Relaxed surfaces of Pt5SnBi (I4/mmm)

Miller indices refer to the conventional cell with roughly a = 4.0 Å, c = 31.1 Å. A slab's termination, or an adsorbate's site, needn't be the most stable one. Unless it was free, the lattice is the bulk crystal's, which may come from another functional.

A (001) slab (2 Bi, 10 Pt and 2 Sn atoms), relaxed in RPBE:
14
Lattice="4.0521 0 0 0 4.0521 0 0 0 27.9278" pbc="T T F"
Bi 0 0 7.346
Pt 2.026 2.026 7.898
Pt 2.026 0 9.851
Pt 0 2.026 9.851
Sn 0 0 11.863
Pt 2.026 2.026 11.93
Pt 2.026 0 13.964
Pt 0 2.026 13.964
Pt 2.026 2.026 15.998
Sn 0 0 16.065
Pt 2.026 0 18.077
Pt 0 2.026 18.077
Pt 2.026 2.026 20.03
Bi 0 0 20.582

A (001) slab with O added as an adsorbate (4 Bi, 1 O, 20 Pt and 4 Sn atoms), relaxed in RPBE with the first 20 atoms held:
29
Lattice="4.0521 4.0521 0 -4.0521 4.0521 0 0 0 27.9278" pbc="T T F"
Bi 0 0 6.096
Bi 0 4.052 6.096
Pt -2.026 2.026 6.648
Pt 2.026 2.026 6.648
Pt 0 2.026 8.601
Pt -2.026 4.052 8.601
Pt 2.026 4.052 8.601
Pt 0 6.078 8.601
Sn 0 0 10.613
Sn 0 4.052 10.613
Pt -2.026 2.026 10.68
Pt 2.026 2.026 10.68
Pt 0 2.026 12.714
Pt -2.026 4.052 12.714
Pt 2.026 4.052 12.714
Pt 0 6.078 12.714
Pt -2.026 2.026 14.748
Pt 2.026 2.026 14.748
Sn 0 0 14.815
Sn 0 4.052 14.815
Pt 2.018 4.035 16.799
Pt -0.018 6.07 16.799
Pt 0.001 2.017 16.866
Pt -2.036 4.053 16.866
Pt 2.098 2.098 18.789
Pt 1.962 6.014 18.763
Bi -0.076 3.976 19.255
Bi 4.04 4.04 19.421
O 1.299 1.299 20.515

A (001) slab with O added as an adsorbate (4 Bi, 1 O, 20 Pt and 4 Sn atoms), relaxed in RPBE with the first 20 atoms held:
29
Lattice="4.0521 4.0521 0 -4.0521 4.0521 0 0 0 27.9278" pbc="T T F"
Bi 0 0 6.096
Bi 0 4.052 6.096
Pt -2.026 2.026 6.648
Pt 2.026 2.026 6.648
Pt 0 2.026 8.601
Pt -2.026 4.052 8.601
Pt 2.026 4.052 8.601
Pt 0 6.078 8.601
Sn 0 0 10.613
Sn 0 4.052 10.613
Pt -2.026 2.026 10.68
Pt 2.026 2.026 10.68
Pt 0 2.026 12.714
Pt -2.026 4.052 12.714
Pt 2.026 4.052 12.714
Pt 0 6.078 12.714
Pt -2.026 2.026 14.748
Pt 2.026 2.026 14.748
Sn 0 0 14.815
Sn 0 4.052 14.815
Pt -0.021 2.051 16.802
Pt 2.026 4.032 16.762
Pt 0.021 6.103 16.802
Pt -2.026 4.116 17.015
Pt 2.026 2.27 18.805
Pt 2.026 5.866 18.776
Bi -3.838 3.966 19.399
Bi -0.214 3.966 19.399
O -2.026 5.062 20.486

A (001) slab with O added as an adsorbate (4 Bi, 1 O, 20 Pt and 4 Sn atoms), relaxed in RPBE with the first 20 atoms held:
29
Lattice="4.0521 4.0521 0 -4.0521 4.0521 0 0 0 27.9278" pbc="T T F"
Bi 0 0 6.096
Bi 0 4.052 6.096
Pt -2.026 2.026 6.648
Pt 2.026 2.026 6.648
Pt 0 2.026 8.601
Pt -2.026 4.052 8.601
Pt 2.026 4.052 8.601
Pt 0 6.078 8.601
Sn 0 0 10.613
Sn 0 4.052 10.613
Pt -2.026 2.026 10.68
Pt 2.026 2.026 10.68
Pt 0 2.026 12.714
Pt -2.026 4.052 12.714
Pt 2.026 4.052 12.714
Pt 0 6.078 12.714
Pt -2.026 2.026 14.748
Pt 2.026 2.026 14.748
Sn 0 0 14.815
Sn 0 4.052 14.815
Pt 0.009 2.026 16.814
Pt 2.026 4.043 16.814
Pt -2.026 4.061 16.814
Pt -0.009 6.078 16.814
Pt 2.026 2.026 18.741
Pt -2.026 2.026 18.765
Bi 0 0 19.427
Bi 0 4.052 19.427
O 2.026 2.026 20.681

A (001) slab with OH added as an adsorbate (4 Bi, 1 H, 1 O, 20 Pt and 4 Sn atoms), relaxed in RPBE with the first 20 atoms held:
30
Lattice="4.0521 4.0521 0 -4.0521 4.0521 0 0 0 27.9278" pbc="T T F"
Bi 0 0 6.096
Bi 0 4.052 6.096
Pt -2.026 2.026 6.648
Pt 2.026 2.026 6.648
Pt 0 2.026 8.601
Pt -2.026 4.052 8.601
Pt 2.026 4.052 8.601
Pt 0 6.078 8.601
Sn 0 0 10.613
Sn 0 4.052 10.613
Pt -2.026 2.026 10.68
Pt 2.026 2.026 10.68
Pt 0 2.026 12.714
Pt -2.026 4.052 12.714
Pt 2.026 4.052 12.714
Pt 0 6.078 12.714
Pt -2.026 2.026 14.748
Pt 2.026 2.026 14.748
Sn 0 0 14.815
Sn 0 4.052 14.815
Pt 0.002 2.02 16.815
Pt -2.031 4.054 16.815
Pt 2.03 4.05 16.812
Pt -0.002 6.083 16.812
Pt 2.023 6.075 18.744
Pt -2.026 6.077 18.761
Bi -0.005 4.046 19.24
Bi 4.035 4.034 19.734
O -0.134 7.962 21.88
H -3.567 4.535 22.296

A (001) slab with OH added as an adsorbate (4 Bi, 1 H, 1 O, 20 Pt and 4 Sn atoms), relaxed in RPBE with the first 20 atoms held:
30
Lattice="4.0521 4.0521 0 -4.0521 4.0521 0 0 0 27.9278" pbc="T T F"
Bi 0 0 6.096
Bi 0 4.052 6.096
Pt -2.026 2.026 6.648
Pt 2.026 2.026 6.648
Pt 0 2.026 8.601
Pt -2.026 4.052 8.601
Pt 2.026 4.052 8.601
Pt 0 6.078 8.601
Sn 0 0 10.613
Sn 0 4.052 10.613
Pt -2.026 2.026 10.68
Pt 2.026 2.026 10.68
Pt 0 2.026 12.714
Pt -2.026 4.052 12.714
Pt 2.026 4.052 12.714
Pt 0 6.078 12.714
Pt -2.026 2.026 14.748
Pt 2.026 2.026 14.748
Sn 0 0 14.815
Sn 0 4.052 14.815
Pt -0.012 2.026 16.814
Pt 2.019 4.075 16.817
Pt -0.002 6.092 16.835
Pt -2.027 4.049 16.853
Pt -2.066 2.095 18.814
Pt 1.949 2.135 18.77
Bi -0.12 4.179 19.256
Bi -0.017 0.052 19.351
O 2.324 5.362 20.847
H -1.392 2.043 21.393

A (001) slab (4 Bi, 20 Pt and 4 Sn atoms), relaxed in RPBE with the first 20 atoms held:
28
Lattice="4.0521 4.0521 0 -4.0521 4.0521 0 0 0 27.9278" pbc="T T F"
Bi 0 0 6.096
Bi 0 4.052 6.096
Pt -2.026 2.026 6.648
Pt 2.026 2.026 6.648
Pt 0 2.026 8.601
Pt -2.026 4.052 8.601
Pt 2.026 4.052 8.601
Pt 0 6.078 8.601
Sn 0 0 10.613
Sn 0 4.052 10.613
Pt -2.026 2.026 10.68
Pt 2.026 2.026 10.68
Pt 0 2.026 12.714
Pt -2.026 4.052 12.714
Pt 2.026 4.052 12.714
Pt 0 6.078 12.714
Pt -2.026 2.026 14.748
Pt 2.026 2.026 14.748
Sn 0 0 14.815
Sn 0 4.052 14.815
Pt 0 2.026 16.829
Pt -2.026 4.052 16.829
Pt 2.026 4.052 16.829
Pt 0 6.078 16.829
Pt -2.026 2.026 18.79
Pt 2.026 2.026 18.791
Bi 0 0 19.315
Bi 0 4.052 19.316
